Relaxed crystal structures

NaSr3Be3(BO3)3F4 (R3m), relaxed in r2SCAN:
{"group": "R3m", "cell": {"a": 10.506, "c": 8.373}, "sites": [["Na", "3a", 0, 0, 0.0003], ["Sr", "9b", 0.1308, 0.8692, 0.6671], ["Be", "9b", 0.242, 0.758, 0.9687], ["B", "9b", 0.1556, 0.8444, 0.1921], ["O", "9b", 0.2297, 0.7703, 0.1554], ["O", "18c", 0.0059, 0.2413, 0.2095], ["F", "3a", 0, 0, 0.2788], ["F", "9b", 0.2397, 0.7603, 0.4977]]}

NaSr3Be3(BO3)3F4 (R3m), relaxed in HSEsol:
{"group": "R3m", "cell": {"a": 10.427, "c": 8.313}, "sites": [["Na", "3a", 0, 0, -0.0013], ["Sr", "9b", 0.1308, 0.8692, 0.6672], ["Be", "9b", 0.2421, 0.7579, 0.9687], ["B", "9b", 0.1558, 0.8442, 0.1924], ["O", "9b", 0.2302, 0.7698, 0.1561], ["O", "18c", 0.0057, 0.2415, 0.2095], ["F", "3a", 0, 0, 0.278], ["F", "9b", 0.2393, 0.7607, 0.4969]]}

TlSrVO4 (P212121), relaxed in r2SCAN:
{"group": "P2_12_12_1", "cell": {"a": 5.863, "b": 7.572, "c": 10.01}, "sites": [["Tl", "4a", 0.0211, 0.0857, 0.422], ["Sr", "4a", 0.0234, 0.2508, 0.7949], ["V", "4a", 0.0155, 0.5319, 0.418], ["O", "4a", -0.001, 0.4486, 0.5776], ["O", "4a", 0.069, 0.7517, 0.4357], ["O", "4a", 0.238, 0.9923, 0.1643], ["O", "4a", 0.2459, 0.4504, 0.3329]]}

SrBiO2Cl (Cmcm), relaxed in r2SCAN:
{"group": "Cmcm", "cell": {"a": 5.734, "b": 12.461, "c": 5.612}, "sites": [["Sr", "4c", 0, 0.1096, 0.25], ["Bi", "4c", 0, 0.4182, 0.25], ["O", "8e", 0.267, 0, 0], ["Cl", "4c", 0, 0.7556, 0.25]]}
